Relaxed structures: C2/m In2Ge2O7(010) on Fd-3m C(111)

1 cell of In2Ge2O7(010) on 6 of C(111), with [001] along [10-1]; the film is strained by +2.8% and −0.8% in the plane and −1.4% along its normal. The learned potential PET-MAD placed the film on the substrate, for up to three pairs of terminations. DFT then relaxed up to 6 Å on each side of the interface, with the rest of the substrate held and the rest of the film rigid, and the same atoms of each slab alone.

The slab of Fd-3m C(111) alone (84 C and 6 H atoms), relaxed in r2SCAN+rVV10:
90
Lattice="-5.0329 0 0 1.2582 -6.5379 0 0 0 28" pbc="T T F"
H -2.515 -5.812 7.022
H 0.002 -5.812 7.022
H -3.773 -3.632 7.022
H -1.257 -3.632 7.022
H -2.515 -1.453 7.022
H 0.002 -1.453 7.022
C -2.516 -5.812 8.122
C 0 -5.812 8.122
C -3.774 -3.633 8.122
C -1.258 -3.633 8.122
C -2.516 -1.453 8.122
C 0 -1.453 8.122
C -3.774 -5.086 8.606
C -1.258 -5.086 8.606
C -2.516 -2.906 8.606
C 0.001 -2.906 8.606
C -3.774 -0.727 8.606
C -1.258 -0.727 8.606
C -3.775 -5.085 10.148
C -1.258 -5.085 10.148
C -2.516 -2.906 10.148
C 0 -2.906 10.148
C -3.775 -0.727 10.148
C -1.258 -0.727 10.148
C -2.516 -4.359 10.661
C 0 -4.359 10.661
C -3.774 -2.18 10.661
C -1.258 -2.18 10.661
C -2.516 -0.001 10.661
C 0 -0.001 10.661
C -2.517 -4.359 12.198
C 0 -4.359 12.198
C -3.775 -2.179 12.198
C -1.258 -2.179 12.198
C -2.517 0 12.198
C 0 0 12.198
C -2.517 -5.811 12.712
C 0 -5.811 12.712
C -3.775 -3.632 12.712
C -1.258 -3.632 12.712
C -2.517 -1.453 12.712
C 0 -1.453 12.712
C -2.517 -5.811 14.253
C 0 -5.811 14.253
C -3.775 -3.632 14.253
C -1.258 -3.632 14.253
C -2.517 -1.453 14.253
C 0 -1.453 14.253
C -3.775 -5.085 14.767
C -1.258 -5.085 14.767
C -2.517 -2.906 14.767
C 0 -2.906 14.767
C -3.775 -0.726 14.767
C -1.258 -0.726 14.767
C -3.775 -5.085 16.308
C -1.258 -5.085 16.308
C -2.517 -2.906 16.308
C 0 -2.906 16.308
C -3.775 -0.726 16.308
C -1.258 -0.726 16.308
C -2.517 -4.359 16.821
C 0 -4.359 16.821
C -3.775 -2.179 16.821
C -1.258 -2.179 16.821
C -2.517 0 16.821
C 0 0 16.821
C -1.257 -6.537 18.38
C -2.513 -4.359 18.378
C 0.001 -4.361 18.378
C -3.773 -2.178 18.378
C -1.259 -2.176 18.378
C -5.031 -0.002 18.378
C -2.517 -5.811 18.862
C 0.004 -5.813 18.863
C -3.773 -3.633 18.86
C -1.256 -3.63 18.857
C -2.516 -1.452 18.862
C 0.001 -1.454 18.861
C -2.509 -5.809 20.549
C 0.008 -5.808 20.549
C 0.008 -1.451 20.55
C -3.768 -3.631 20.551
C -1.249 -3.631 20.553
C -2.508 -1.45 20.552
C -3.767 -5.084 20.818
C -1.25 -5.084 20.816
C -2.509 -2.904 20.816
C 0.009 -2.902 20.818
C -3.768 -0.724 20.816
C -1.249 -0.723 20.815

The strained slab of C2/m In2Ge2O7(010) alone (10 Ge, 10 In and 35 O atoms), relaxed in r2SCAN+rVV10:
55
Lattice="-5.0329 0 0 1.2582 -6.5379 0 0 0 34.56" pbc="T T F"
O -0.431 -3.221 6.982
O -3.317 -0.423 6.981
In -1.874 -1.822 7.194
O -3.759 -5.09 8.065
Ge 0.483 -3.586 8.446
Ge -4.23 -0.057 8.445
O -3.131 -2.558 8.728
O -0.618 -1.083 8.728
O -0.487 -3.603 9.924
O -3.26 -0.041 9.924
In -1.873 -1.822 10.325
In -1.246 -5.091 11.227
O -2.61 -3.397 11.512
O -1.142 -0.25 11.519
O -2.524 -5.686 12.938
O 0.027 -4.49 12.934
Ge -3.639 -3.382 12.934
O -4.389 -1.822 12.94
Ge -0.111 -0.265 12.94
O -2.65 -3.412 14.39
O -1.102 -0.239 14.395
In -1.245 -5.092 14.625
In -1.875 -1.826 15.591
O -0.469 -3.51 15.828
O -3.278 -0.141 15.822
O -3.76 -5.091 17.284
Ge 0.518 -3.534 17.284
O -3.153 -2.417 17.282
O -0.602 -1.221 17.278
Ge -4.268 -0.113 17.278
O -0.473 -3.508 18.739
O -3.279 -0.143 18.734
In -1.874 -1.823 18.969
In -1.246 -5.095 19.935
O -2.649 -3.41 20.166
O -1.098 -0.241 20.172
O -2.524 -5.686 21.626
O 0.027 -4.49 21.622
Ge -3.639 -3.382 21.622
O -4.389 -1.822 21.628
Ge -0.111 -0.265 21.628
O -2.612 -3.396 23.048
O -1.141 -0.245 23.05
In -1.247 -5.088 23.331
In -1.878 -1.821 24.24
O -0.505 -3.598 24.647
O -3.247 -0.042 24.645
O -3.144 -2.55 25.837
O -0.609 -1.089 25.835
Ge 0.476 -3.581 26.12
Ge -4.229 -0.057 26.118
O -3.766 -5.089 26.482
In -1.878 -1.817 27.367
O -0.441 -3.219 27.585
O -3.318 -0.419 27.588
